Relaxed structures from a DFT study of these cases:
- a single Cu adatom on θ-TaN(0001), with a full layer of NH in the places of the next N
- a 2-atom Cu cluster on θ-TaN(0001), with a full layer of NH in the places of the next N
- a 3-atom Cu cluster on θ-TaN(0001), with a full layer of NH in the places of the next N
- a 4-atom Cu cluster on θ-TaN(0001), with a full layer of NH in the places of the next N
- a 5-atom Cu cluster on θ-TaN(0001), with a full layer of NH in the places of the next N
- a 6-atom Cu cluster on θ-TaN(0001), with a full layer of NH in the places of the next N

They can include metastable forms and reference structures, such as a clean host or a free molecule. Learned potentials proposed many of the starting structures, and made any amorphous part.

A slab (Cu6H12N48Ta48, net moment 3.9 μB), relaxed in r2SCAN+rVV10 with the first 36 atoms held:
114
Lattice="10.1499 0 0 -5.0749 8.79 0 0 0 29.4" pbc="T T F"
Ta 0 0 2
Ta 5.075 0 2
Ta 2.537 1.465 2
Ta 7.612 1.465 2
Ta 0 2.93 2
Ta 5.075 2.93 2
Ta -2.538 4.395 2
Ta 2.537 4.395 2
Ta 0 5.86 2
Ta 5.075 5.86 2
Ta -2.538 7.325 2
Ta 2.537 7.325 2
N 3.383 0 3.44
N 8.458 0 3.44
N 0.846 1.465 3.44
N 5.921 1.465 3.44
N -1.692 2.93 3.44
N 3.383 2.93 3.44
N 0.846 4.395 3.44
N 5.921 4.395 3.44
N -1.692 5.86 3.44
N 3.383 5.86 3.44
N -4.229 7.325 3.44
N 0.846 7.325 3.44
Ta 0 0 4.88
Ta 5.075 0 4.88
Ta 2.537 1.465 4.88
Ta 7.612 1.465 4.88
Ta 0 2.93 4.88
Ta 5.075 2.93 4.88
Ta -2.538 4.395 4.88
Ta 2.537 4.395 4.88
Ta 0 5.86 4.88
Ta 5.075 5.86 4.88
Ta -2.538 7.325 4.88
Ta 2.537 7.325 4.88
N 3.381 0 6.314
N 8.458 0 6.315
N 0.845 1.466 6.314
N 5.92 1.464 6.314
N 3.383 2.93 6.315
N 8.457 2.93 6.314
N 0.847 4.396 6.314
N 5.921 4.394 6.314
N -1.692 5.86 6.314
N 3.384 5.86 6.314
N -4.229 7.327 6.314
N 0.847 7.324 6.314
Ta 0 0.003 7.769
Ta 2.535 1.466 7.769
Ta 7.61 1.464 7.769
Ta -0.003 2.935 7.769
Ta 5.075 2.928 7.769
Ta -2.538 4.395 7.769
Ta 2.539 4.397 7.769
Ta 0 5.86 7.769
Ta 5.081 5.86 7.769
Ta -2.538 7.326 7.769
Ta 2.539 7.324 7.769
Ta -0.003 8.785 7.769
N 8.458 0 9.178
N 0.84 1.475 9.176
N 5.915 1.455 9.176
N 3.383 2.93 9.178
N 8.452 2.932 9.178
N 0.847 4.402 9.178
N 5.925 4.391 9.178
N -1.692 5.86 9.191
N 3.395 5.86 9.176
N -4.225 7.33 9.178
N 0.847 7.319 9.178
N -1.698 8.789 9.178
Ta 0.001 0.025 10.644
Ta 2.515 1.477 10.644
Ta 7.59 1.454 10.644
Ta 5.076 2.905 10.644
Ta -0.018 2.962 10.635
Ta 2.558 4.408 10.644
Ta 7.609 4.389 10.647
Ta 0.006 5.861 10.648
Ta 5.111 5.86 10.635
Ta -2.541 7.331 10.648
Ta 2.559 7.312 10.644
Ta -0.019 8.758 10.635
N 8.458 0 11.882
N 3.385 0.054 11.926
N 5.907 1.442 11.874
N 0.832 1.488 11.875
N 3.383 2.931 11.882
N 8.459 2.877 11.926
N 0.891 4.367 11.926
N 5.873 4.369 11.926
N -1.692 5.86 11.857
N 3.409 5.86 11.875
N 0.891 7.353 11.926
N 5.874 7.35 11.926
H -1.349 2.585 12.85
H 5.448 4.519 12.849
H 8.458 0.001 12.897
H 3.718 0.349 12.851
H 0.856 1.445 12.89
H 5.932 1.485 12.889
H 3.383 2.931 12.897
H 0.979 3.932 12.852
H -1.694 5.852 12.883
H 3.361 5.86 12.89
H 5.453 7.21 12.852
H 0.979 7.79 12.851
Cu 7.414 4.057 13.378
Cu 0.378 5.861 13.381
Cu -2.723 7.651 13.38
Cu -1.004 4.654 14.878
Cu -3.08 5.854 14.88
Cu -0.999 7.056 14.889

A slab (Cu6H12N48Ta48), relaxed in RPBE with the first 36 atoms held:
114
Lattice="10.1499 0 0 -5.0749 8.79 0 0 0 29.4" pbc="T T F"
Ta 0 0 2
Ta 5.075 0 2
Ta 2.537 1.465 2
Ta 7.612 1.465 2
Ta 0 2.93 2
Ta 5.075 2.93 2
Ta -2.538 4.395 2
Ta 2.537 4.395 2
Ta 0 5.86 2
Ta 5.075 5.86 2
Ta -2.538 7.325 2
Ta 2.537 7.325 2
N 3.383 0 3.44
N 8.458 0 3.44
N 0.846 1.465 3.44
N 5.921 1.465 3.44
N -1.692 2.93 3.44
N 3.383 2.93 3.44
N 0.846 4.395 3.44
N 5.921 4.395 3.44
N -1.692 5.86 3.44
N 3.383 5.86 3.44
N -4.229 7.325 3.44
N 0.846 7.325 3.44
Ta 0 0 4.88
Ta 5.075 0 4.88
Ta 2.537 1.465 4.88
Ta 7.612 1.465 4.88
Ta 0 2.93 4.88
Ta 5.075 2.93 4.88
Ta -2.538 4.395 4.88
Ta 2.537 4.395 4.88
Ta 0 5.86 4.88
Ta 5.075 5.86 4.88
Ta -2.538 7.325 4.88
Ta 2.537 7.325 4.88
N 3.383 0 6.335
N 8.458 0 6.336
N 0.846 1.465 6.335
N 5.921 1.465 6.335
N -1.692 2.93 6.335
N 3.383 2.93 6.336
N 0.846 4.395 6.335
N 5.92 4.395 6.335
N -1.692 5.86 6.335
N 3.383 5.86 6.335
N -4.23 7.325 6.335
N 0.846 7.325 6.335
Ta 0 0 7.815
Ta 5.075 0 7.814
Ta 2.537 1.465 7.815
Ta 7.612 1.465 7.815
Ta 0 2.929 7.814
Ta 5.074 2.93 7.815
Ta -2.538 4.395 7.813
Ta 2.537 4.395 7.815
Ta 0 5.86 7.813
Ta 5.074 5.86 7.814
Ta -2.538 7.325 7.813
Ta 2.537 7.325 7.815
N 8.458 0 9.242
N 0.846 1.464 9.242
N 5.921 1.466 9.242
N -1.692 2.931 9.24
N 3.383 2.93 9.242
N 0.845 4.396 9.24
N 5.921 4.395 9.24
N -1.692 5.86 9.237
N 3.382 5.86 9.242
N -4.229 7.325 9.24
N 0.845 7.324 9.24
N -1.692 8.789 9.24
Ta 5.075 0.001 10.726
Ta 2.538 1.464 10.726
Ta 7.613 1.466 10.727
Ta 0 2.929 10.727
Ta 5.075 2.931 10.727
Ta -2.537 4.396 10.723
Ta 2.536 4.395 10.726
Ta -0.001 5.86 10.723
Ta 5.074 5.86 10.726
Ta -2.537 7.324 10.723
Ta 2.536 7.325 10.726
Ta -5.075 8.789 10.727
N 8.458 0 11.982
N 0.846 1.464 11.984
N 5.921 1.465 11.984
N -1.692 2.932 11.982
N 3.383 2.93 11.982
N 0.844 4.396 11.982
N 5.922 4.396 11.982
N -1.692 5.86 11.978
N 3.383 5.86 11.983
N -4.228 7.324 11.981
N 0.844 7.324 11.981
N -1.692 8.788 11.981
H 8.457 0 13
H 0.843 1.468 13.002
H 5.919 1.462 13.002
H 3.382 2.93 13
H -1.699 2.952 13.001
H 0.83 4.412 13.001
H 5.943 4.399 13.001
H -1.692 5.86 12.998
H 3.386 5.859 13.001
H -4.207 7.32 13.001
H 0.83 7.308 13
H -1.699 8.768 13
Cu 7.081 3.501 16.026
Cu -0.995 4.659 16.024
Cu -3.101 5.875 16.029
Cu 1.045 5.874 16.032
Cu -0.995 7.09 16.029
Cu -3.067 8.25 16.05

A slab (Cu6H12N48Ta48, net moment 3 μB), relaxed in r2SCAN+rVV10 with the first 36 atoms held:
114
Lattice="10.1499 0 0 -5.0749 8.79 0 0 0 29.4" pbc="T T F"
Ta 0 0 2
Ta 5.075 0 2
Ta 2.537 1.465 2
Ta 7.612 1.465 2
Ta 0 2.93 2
Ta 5.075 2.93 2
Ta -2.538 4.395 2
Ta 2.537 4.395 2
Ta 0 5.86 2
Ta 5.075 5.86 2
Ta -2.538 7.325 2
Ta 2.537 7.325 2
N 3.383 0 3.44
N 8.458 0 3.44
N 0.846 1.465 3.44
N 5.921 1.465 3.44
N -1.692 2.93 3.44
N 3.383 2.93 3.44
N 0.846 4.395 3.44
N 5.921 4.395 3.44
N -1.692 5.86 3.44
N 3.383 5.86 3.44
N -4.229 7.325 3.44
N 0.846 7.325 3.44
Ta 0 0 4.88
Ta 5.075 0 4.88
Ta 2.537 1.465 4.88
Ta 7.612 1.465 4.88
Ta 0 2.93 4.88
Ta 5.075 2.93 4.88
Ta -2.538 4.395 4.88
Ta 2.537 4.395 4.88
Ta 0 5.86 4.88
Ta 5.075 5.86 4.88
Ta -2.538 7.325 4.88
Ta 2.537 7.325 4.88
N 3.382 0 6.314
N 8.457 0 6.316
N 0.846 1.465 6.314
N 5.921 1.466 6.314
N -1.692 2.929 6.315
N 3.383 2.931 6.315
N 0.846 4.395 6.314
N 5.92 4.396 6.314
N -1.692 5.859 6.315
N 3.382 5.861 6.316
N -4.229 7.325 6.314
N 0.846 7.324 6.314
Ta -0.001 0.001 7.766
Ta 5.076 0.001 7.763
Ta 2.541 1.468 7.767
Ta 7.611 1.465 7.772
Ta 0 2.928 7.769
Ta 5.075 2.933 7.769
Ta 2.537 4.398 7.771
Ta 7.611 4.392 7.771
Ta 0 5.857 7.768
Ta 5.073 5.862 7.77
Ta -2.537 7.322 7.767
Ta 2.534 7.327 7.775
N 8.451 0.005 9.189
N 0.852 1.467 9.175
N 5.921 1.472 9.179
N 3.389 2.936 9.178
N 8.46 2.918 9.184
N 0.845 4.391 9.179
N 5.919 4.394 9.181
N -1.69 5.849 9.177
N 3.371 5.874 9.186
N -4.227 7.326 9.172
N 0.844 7.319 9.178
N -1.687 8.789 9.171
Ta 0.001 0 10.618
Ta 2.558 1.47 10.636
Ta 0.011 2.92 10.639
Ta 2.537 4.404 10.647
Ta 7.614 4.382 10.643
Ta 0.002 5.841 10.637
Ta 5.058 5.872 10.637
Ta -2.526 7.314 10.642
Ta -0.002 8.779 10.607
Ta 7.621 1.46 10.661
Ta 5.067 2.953 10.652
Ta 2.527 7.319 10.679
N 3.38 0.001 11.865
N 0.855 1.452 11.869
N 5.887 1.49 11.899
N 0.842 4.39 11.889
N 5.923 4.454 11.901
N -1.69 5.863 11.879
N 3.39 5.856 11.893
N -4.216 7.334 11.865
N 3.417 8.779 11.92
N 3.358 2.936 11.968
N -1.707 2.965 11.977
N 0.811 7.375 11.975
H 5.389 0.984 12.656
H 8.923 0.083 12.842
H -1.142 3.211 12.796
H 0.322 6.959 12.773
H 0.86 1.412 12.883
H 2.865 2.842 12.863
H 0.882 4.426 12.902
H 6.124 4.677 12.879
H 3.427 5.818 12.905
H -1.739 5.85 12.892
H -4.213 7.343 12.879
H -1.705 8.787 12.884
Cu 7.234 2.108 13.386
Cu 4.872 3.025 13.412
Cu 1.885 8.329 13.422
Cu 5.483 1.008 14.717
Cu 7.738 0.79 15.274
Cu 6.276 3.118 15.293

A slab (Cu6H12N48Ta48), relaxed in RPBE with the first 36 atoms held:
114
Lattice="10.1499 0 0 -5.0749 8.79 0 0 0 29.4" pbc="T T F"
Ta 0 0 2
Ta 5.075 0 2
Ta 2.537 1.465 2
Ta 7.612 1.465 2
Ta 0 2.93 2
Ta 5.075 2.93 2
Ta -2.538 4.395 2
Ta 2.537 4.395 2
Ta 0 5.86 2
Ta 5.075 5.86 2
Ta -2.538 7.325 2
Ta 2.537 7.325 2
N 3.383 0 3.44
N 8.458 0 3.44
N 0.846 1.465 3.44
N 5.921 1.465 3.44
N -1.692 2.93 3.44
N 3.383 2.93 3.44
N 0.846 4.395 3.44
N 5.921 4.395 3.44
N -1.692 5.86 3.44
N 3.383 5.86 3.44
N -4.229 7.325 3.44
N 0.846 7.325 3.44
Ta 0 0 4.88
Ta 5.075 0 4.88
Ta 2.537 1.465 4.88
Ta 7.612 1.465 4.88
Ta 0 2.93 4.88
Ta 5.075 2.93 4.88
Ta -2.538 4.395 4.88
Ta 2.537 4.395 4.88
Ta 0 5.86 4.88
Ta 5.075 5.86 4.88
Ta -2.538 7.325 4.88
Ta 2.537 7.325 4.88
N 3.383 0 6.334
N 8.457 0 6.337
N 0.846 1.465 6.334
N 5.921 1.466 6.337
N 3.384 2.931 6.336
N 8.457 2.929 6.337
N 0.846 4.394 6.336
N 5.92 4.395 6.337
N -1.693 5.859 6.335
N 3.382 5.861 6.338
N -4.23 7.324 6.335
N 0.847 7.324 6.336
Ta -0.001 0.001 7.81
Ta 5.075 0.001 7.809
Ta 2.54 1.466 7.811
Ta 7.611 1.464 7.819
Ta -0.001 2.928 7.813
Ta 5.074 2.931 7.818
Ta 2.538 4.398 7.815
Ta 7.61 4.39 7.815
Ta 0 5.858 7.811
Ta 5.073 5.861 7.814
Ta -2.538 7.322 7.808
Ta 2.535 7.327 7.819
N 0.853 1.467 9.236
N 3.39 2.935 9.246
N 8.458 2.917 9.25
N 0.844 4.393 9.244
N 5.919 4.39 9.248
N -1.69 5.849 9.241
N 3.373 5.872 9.248
N -4.226 7.324 9.233
N 0.841 7.319 9.239
N -1.687 8.787 9.235
N 8.447 0.005 9.255
N 5.918 1.47 9.252
Ta 0.011 0.002 10.706
Ta 2.553 1.461 10.722
Ta 0.01 2.917 10.726
Ta 2.535 4.406 10.734
Ta 7.612 4.382 10.727
Ta 0.001 5.842 10.72
Ta 5.06 5.87 10.722
Ta -2.532 7.319 10.724
Ta -0.003 8.775 10.705
Ta 7.615 1.458 10.759
Ta 5.066 2.947 10.755
Ta 2.52 7.322 10.761
N 0.853 1.46 11.977
N 5.89 1.479 12.016
N 0.84 4.391 11.996
N 5.927 4.459 12.009
N -1.691 5.862 11.989
N 3.39 5.863 11.994
N -4.224 7.328 11.974
N -1.697 8.789 11.972
N 3.434 8.773 11.992
N 3.352 2.94 12.079
N -1.694 2.966 12.07
N 0.836 7.396 12.134
H 0.275 6.777 12.75
H 5.422 1.016 12.822
H 0.832 1.419 12.995
H 2.862 2.796 12.974
H -1.262 3.229 12.964
H 0.866 4.398 13.015
H 6.138 4.666 12.995
H -1.75 5.849 13.006
H 3.415 5.836 13.012
H -4.227 7.339 12.992
H -1.683 8.783 12.995
H 3.613 8.773 12.997
Cu 7.218 1.993 13.611
Cu 4.837 3.084 13.643
Cu 1.542 8.181 13.876
Cu 5.318 1.12 15.086
Cu 6.356 3.229 15.531
Cu 7.649 0.719 15.628
